Relaxed crystal structures

Dy2PdGeO6 (P42/mnm), relaxed in r2SCAN:
{"group": "P4_2/mnm", "cell": {"a": 5.415, "c": 8.646}, "sites": [["Dy", "4d", 0, 0.5, 0.25], ["Pd", "2a", 0, 0, 0], ["Ge", "2b", 0, 0, 0.5], ["O", "4f", 0.255, 0.255, 0], ["O", "8j", 0.1826, 0.1826, 0.352]]}

Dy2PdGeO6 (P-1), relaxed in r2SCAN:
{"group": "P-1", "cell": {"a": 5.654, "b": 5.991, "c": 7.173, "alpha": 90.37, "beta": 91.29, "gamma": 77.13}, "sites": [["Dy", "2i", 0.9646, 0.0903, 0.2492], ["Dy", "2i", 0.5446, 0.4402, 0.7488], ["Pd", "1d", 0.5, 0, 0], ["Pd", "1g", 0, 0.5, 0.5], ["Ge", "1c", 0, 0.5, 0], ["Ge", "1f", 0.5, 0, 0.5], ["O", "2i", 0.7309, 0.3912, 0.056], ["O", "2i", 0.1452, 0.1714, 0.9524], ["O", "2i", 0.6061, 0.2605, 0.4319], ["O", "2i", 0.1621, 0.161, 0.5423], ["O", "2i", 0.1197, 0.4374, 0.2428], ["O", "2i", 0.6162, 0.0615, 0.7453]]}

Dy2PdGeO6 (Imma), relaxed in r2SCAN:
{"group": "Imma", "cell": {"a": 6.764, "b": 7.25, "c": 10.092}, "sites": [["Ge", "4a", 0, 0, 0], ["Pd", "4c", 0.25, 0.25, 0.25], ["Dy", "4b", 0, 0, 0.5], ["Dy", "4d", 0.25, 0.25, 0.75], ["O", "4e", 0, 0.25, 0.6155], ["O", "4e", 0, 0.25, 0.9253], ["O", "16j", 0.211, 0.0391, 0.1225]]}

Dy2PdGeO6 (P21/c), relaxed in r2SCAN:
{"group": "P2_1/n", "cell": {"a": 4.964, "b": 5.302, "c": 9.127, "beta": 85.98}, "sites": [["Dy", "4e", 0.9729, 0.056, 0.2431], ["Pd", "2b", 0.5, 0, 0], ["Ge", "2c", 0, 0.5, 0], ["O", "4e", 0.7142, 0.2871, 0.0796], ["O", "4e", 0.2107, 0.2188, 0.9136], ["O", "4e", 0.1311, 0.4589, 0.1827]]}

Dy2PdGeO6 (P-1), relaxed in r2SCAN:
{"group": "P-1", "cell": {"a": 5.928, "b": 7.327, "c": 6.537, "alpha": 90.08, "beta": 79.73, "gamma": 72.25}, "sites": [["Pd", "1d", 0.5, 0, 0], ["Pd", "1e", 0.5, 0.5, 0], ["Dy", "2i", 0.9638, 0.385, 0.2487], ["Dy", "2i", 0.9775, 0.8781, 0.2423], ["Ge", "2i", 0.5129, 0.2406, 0.4315], ["O", "2i", 0.1361, 0.0951, 0.0925], ["O", "2i", 0.1381, 0.5866, 0.0865], ["O", "2i", 0.5696, 0.021, 0.2856], ["O", "2i", 0.5665, 0.4317, 0.2826], ["O", "2i", 0.2005, 0.3242, 0.5297], ["O", "2i", 0.7965, 0.1771, 0.508]]}

Dy2PdGeO6 (P21/m), relaxed in r2SCAN:
{"group": "P2_1/m", "cell": {"a": 5.883, "b": 7.149, "c": 6.66, "beta": 111.2}, "sites": [["Pd", "2a", 0, 0, 0], ["Dy", "2d", 0.5, 0, 0.5], ["Dy", "2e", 0.4509, 0.25, -0.0233], ["Ge", "2e", -0.0024, 0.25, 0.4235], ["O", "4f", 0.3627, -0.0116, 0.1257], ["O", "4f", 0.039, 0.035, 0.3088], ["O", "2e", 0.6887, 0.25, 0.4029], ["O", "2e", 0.3015, 0.25, 0.6162]]}

Dy2PdGeO6 (C2/c), relaxed in r2SCAN:
{"group": "C2/c", "cell": {"a": 11.284, "b": 3.669, "c": 13.028, "beta": 100.29}, "sites": [["Pd", "4a", 0, 0, 0], ["Ge", "4e", 0, 0.3624, 0.25], ["Dy", "8f", 0.7626, -0.0014, 0.1222], ["O", "8f", 0.181, 0.0012, 0.0449], ["O", "8f", 0.9644, 1.0534, 0.1439], ["O", "8f", 0.149, 0.5173, 0.254]]}

Dy2PdGeO6 (P-1), relaxed in r2SCAN:
{"group": "P-1", "cell": {"a": 5.948, "b": 7.235, "c": 7.483, "alpha": 61.05, "beta": 72.35, "gamma": 72.48}, "sites": [["Pd", "2i", 0.5034, 0.774, 0.002], ["Dy", "2i", 0.9605, 0.01, 0.2485], ["Dy", "2i", 0.9783, 0.5069, 0.2446], ["Ge", "2i", 0.5108, 0.7713, 0.4344], ["O", "2i", 0.1424, 0.8001, 0.0895], ["O", "2i", 0.1354, 0.2929, 0.0862], ["O", "2i", 0.5675, 0.6155, 0.2924], ["O", "2i", 0.5624, 0.0433, 0.2864], ["O", "2i", 0.1983, 0.811, 0.5267], ["O", "2i", 0.7982, 0.6736, 0.5035]]}

Dy2PdGeO6 (P21/c), relaxed in r2SCAN:
{"group": "P2_1/c", "cell": {"a": 6.541, "b": 7.336, "c": 11.284, "beta": 100.81}, "sites": [["Pd", "4e", -0.0018, 0.124, 0.2473], ["Dy", "4e", 0.2483, 0.6234, 0.0182], ["Dy", "4e", 0.2422, 0.1283, 0.011], ["Ge", "4e", 0.5692, 0.3757, 0.2568], ["O", "4e", 0.9069, 0.129, 0.0656], ["O", "4e", 0.9141, 0.6197, 0.0712], ["O", "4e", 0.7145, 0.1692, 0.2815], ["O", "4e", 0.7178, 0.5788, 0.2868], ["O", "4e", 0.4699, 0.3767, 0.1005], ["O", "4e", 0.4917, 0.3704, 0.3983]]}

Dy2PdGeO6 (P-4m2), relaxed in r2SCAN:
{"group": "P-4m2", "cell": {"a": 7.009, "c": 10.147}, "sites": [["Ge", "4j", 0.2484, 0, 0.1251], ["Pd", "4k", 0.2487, 0.5, 0.6265], ["Dy", "4j", 0.2386, 0, 0.6329], ["Dy", "4k", 0.2376, 0.5, 0.1159], ["O", "1d", 0, 0, 0.5], ["O", "1b", 0.5, 0.5, 0], ["O", "2g", 0, 0.5, 0.253], ["O", "2e", 0, 0, 0.2046], ["O", "4h", 0.197, 0.197, 0], ["O", "2g", 0, 0.5, 0.9541], ["O", "8l", 0.2914, 0.2133, 0.2373], ["O", "4i", 0.2766, 0.2766, 0.5]]}

Dy2PdGeO6 (C2/c), relaxed in r2SCAN:
{"group": "C2/c", "cell": {"a": 17.455, "b": 10.454, "c": 5.668, "beta": 95.57}, "sites": [["Dy", "8f", 0.0616, 0.1533, 0.0051], ["Dy", "8f", 0.1968, 0.3968, 0.0759], ["Pd", "8f", 0.055, 0.3976, 0.5154], ["Ge", "8f", 0.1564, 0.1461, 0.5539], ["O", "4e", 0, 0.2821, 0.25], ["O", "4e", 0, 0.7081, 0.25], ["O", "8f", 0.0669, 0.065, 0.5839], ["O", "8f", 0.1147, 0.4968, 0.7857], ["O", "8f", 0.1564, 0.218, 0.2804], ["O", "8f", 0.1727, 0.2214, 0.8335], ["O", "8f", 0.2314, 0.0363, 0.5882]]}
